Relaxed structures: Im-3m Li(110) on P2/c ZnWO4(010)

8 cells of Li(110) on 3 of ZnWO4(010), with [1-10] along [001]; the film is strained by +0.8% and −0.3% in the plane and −0.4% along its normal. The learned potential PET-MAD placed the film on the substrate, for up to three pairs of terminations. DFT then relaxed up to 6 Å on each side of the interface, with the rest of the substrate held and the rest of the film rigid, and the same atoms of each slab alone.

The interface (Li40O96W24Zn24), relaxed in r2SCAN+rVV10:
184
Lattice="0.0412 4.9081 0 -13.983 0 0 0 0 46.08" pbc="T T F"
O -10.501 2.785 6.793
O -5.84 2.785 6.793
O -1.179 2.785 6.793
O -12.753 4.588 6.793
O -8.092 4.588 6.793
O -3.431 4.588 6.793
Zn -9.318 1.235 7.328
Zn -4.657 1.235 7.328
Zn 0.004 1.235 7.328
W -11.628 3.686 7.838
W -6.967 3.686 7.838
W -2.306 3.686 7.838
O -10.622 0.275 8.366
O -5.961 0.275 8.366
O -1.3 0.275 8.366
O -12.67 2.187 8.366
O -8.009 2.187 8.366
O -3.348 2.187 8.366
O -10.617 2.75 9.545
O -5.956 2.75 9.545
O -1.295 2.75 9.545
O -12.632 4.616 9.542
O -7.971 4.616 9.542
O -3.31 4.616 9.542
W -11.643 1.228 10.014
W -6.982 1.228 10.014
W -2.321 1.228 10.014
Zn -9.292 3.682 10.759
Zn -4.631 3.682 10.759
Zn 0.03 3.682 10.759
O -10.453 0.475 11.112
O -5.792 0.475 11.112
O -1.131 0.475 11.112
O -12.837 1.979 11.111
O -8.176 1.979 11.111
O -3.515 1.979 11.111
O -10.431 2.93 12.488
O -5.77 2.93 12.488
O -1.109 2.93 12.488
O -12.812 4.432 12.488
O -8.151 4.432 12.488
O -3.49 4.432 12.488
Zn -9.312 1.227 12.807
Zn -4.651 1.227 12.807
Zn 0.01 1.227 12.807
W -11.622 3.681 13.599
W -6.961 3.681 13.599
W -2.3 3.681 13.599
O -10.636 0.316 14.039
O -5.975 0.316 14.039
O -1.314 0.316 14.039
O -12.649 2.138 14.039
O -7.988 2.138 14.039
O -3.327 2.138 14.039
O -10.615 2.77 15.238
O -5.954 2.77 15.238
O -1.293 2.77 15.238
O -12.628 4.592 15.238
O -7.967 4.592 15.238
O -3.306 4.592 15.238
W -11.642 1.227 15.678
W -6.981 1.227 15.678
W -2.32 1.227 15.678
Zn -9.291 3.681 16.47
Zn -4.63 3.681 16.47
Zn 0.031 3.681 16.47
O -10.452 0.476 16.789
O -5.791 0.476 16.789
O -1.13 0.476 16.789
O -12.833 1.978 16.789
O -8.171 1.978 16.789
O -3.511 1.978 16.789
O -10.431 2.93 18.177
O -5.77 2.93 18.177
O -1.109 2.93 18.177
O -12.812 4.432 18.177
O -8.151 4.432 18.177
O -3.49 4.432 18.177
Zn -9.312 1.227 18.496
Zn -4.651 1.227 18.496
Zn 0.01 1.227 18.496
W -11.622 3.681 19.288
W -6.961 3.681 19.288
W -2.3 3.681 19.288
O -10.636 0.316 19.728
O -5.975 0.316 19.728
O -1.314 0.316 19.728
O -12.649 2.138 19.728
O -7.988 2.138 19.728
O -3.327 2.138 19.728
O -10.615 2.77 20.927
O -5.954 2.77 20.927
O -1.293 2.77 20.927
O -12.628 4.592 20.927
O -7.967 4.592 20.927
O -3.306 4.592 20.927
W -11.642 1.227 21.367
W -6.981 1.227 21.367
W -2.32 1.227 21.367
Zn -9.291 3.681 22.159
Zn -4.63 3.681 22.159
Zn 0.031 3.681 22.159
O -10.452 0.476 22.478
O -5.791 0.476 22.478
O -1.13 0.476 22.478
O -12.833 1.978 22.478
O -8.171 1.978 22.478
O -3.511 1.978 22.478
O -1.146 2.917 23.839
O -10.581 2.729 23.91
O -5.729 3.034 23.937
O -12.864 4.332 23.907
O -8.158 4.464 23.886
O -3.491 4.466 23.862
Zn -9.25 1.149 24.144
Zn -0.032 1.18 24.134
Zn -4.637 1.278 24.117
W -11.792 3.421 25
W -2.302 3.697 24.954
W -6.864 3.75 25.108
O -1.325 0.326 25.375
O -5.977 0.656 25.412
O -3.347 2.174 25.423
O -8.27 2.368 25.415
O -12.767 1.895 25.52
O -10.607 4.856 25.532
O -1.297 2.83 26.581
O -3.308 4.629 26.64
O -7.863 4.833 26.644
O -10.757 2.415 26.66
O -12.742 4.359 26.717
W -6.928 1.658 26.768
Zn -9.328 3.662 26.788
O -5.742 3.197 26.856
W -2.326 1.256 26.985
W -11.634 0.857 27.149
Zn -0.209 3.636 28.047
O -1.089 0.598 28.098
O -8.148 2.546 28.088
Li -6.901 4.12 28.147
Zn -4.4 3.841 28.206
O -10.394 4.818 28.226
O -3.338 1.978 28.301
O -6.113 0.92 28.352
O -12.427 1.542 28.648
Li -9.357 3.465 29.294
Li -4.657 1.24 29.393
Li -0.057 1.016 29.53
Li -7.378 1.605 29.519
Li -2.345 2.999 29.581
Li -12.395 3.053 29.716
Li -11.023 0.752 29.799
Li -4.447 3.815 31.378
Li -0.438 3.647 31.804
Li -7.649 3.808 32.038
Li -9.305 1.34 32.125
Li -2.423 1.179 32.173
Li -10.95 3.688 32.21
Li -12.745 1.188 32.338
Li -5.922 1.371 32.339
Li -11.081 1.297 34.609
Li -7.585 1.297 34.609
Li -4.089 1.297 34.609
Li -0.593 1.297 34.609
Li -12.808 3.752 34.609
Li -9.312 3.752 34.609
Li -5.816 3.752 34.609
Li -2.321 3.752 34.609
Li -12.829 1.283 37.019
Li -9.333 1.283 37.019
Li -5.837 1.283 37.019
Li -2.341 1.283 37.019
Li -11.06 3.737 37.019
Li -7.564 3.737 37.019
Li -4.069 3.737 37.019
Li -0.573 3.737 37.019
Li -11.084 1.298 39.374
Li -7.588 1.298 39.374
Li -4.092 1.298 39.374
Li -0.597 1.298 39.374
Li -12.811 3.752 39.374
Li -9.315 3.752 39.374
Li -5.82 3.752 39.374
Li -2.324 3.752 39.374

The strained slab of Im-3m Li(110) alone (Li40), relaxed in r2SCAN+rVV10:
40
Lattice="0.0412 4.9081 0 -13.983 0 0 0 0 23.04" pbc="T T F"
Li -11.108 1.3 6.758
Li -7.612 1.3 6.758
Li -4.117 1.3 6.758
Li -0.621 1.3 6.758
Li -12.835 3.754 6.758
Li -9.34 3.754 6.758
Li -5.844 3.754 6.758
Li -2.348 3.754 6.758
Li -12.853 1.288 9.112
Li -9.357 1.288 9.112
Li -5.861 1.288 9.112
Li -2.365 1.288 9.112
Li -11.084 3.742 9.112
Li -7.588 3.742 9.112
Li -4.093 3.742 9.112
Li -0.597 3.742 9.112
Li -11.104 1.298 11.517
Li -7.609 1.298 11.517
Li -4.113 1.298 11.517
Li -0.617 1.298 11.517
Li -12.832 3.752 11.517
Li -9.336 3.752 11.517
Li -5.84 3.752 11.517
Li -2.345 3.752 11.517
Li -12.852 1.284 13.926
Li -9.357 1.284 13.926
Li -5.861 1.284 13.926
Li -2.365 1.284 13.926
Li -11.084 3.738 13.926
Li -7.588 3.738 13.926
Li -4.093 3.738 13.926
Li -0.597 3.738 13.926
Li -11.108 1.298 16.282
Li -7.612 1.298 16.282
Li -4.116 1.298 16.282
Li -0.62 1.298 16.282
Li -12.835 3.753 16.282
Li -9.339 3.753 16.282
Li -5.843 3.753 16.282
Li -2.348 3.753 16.282
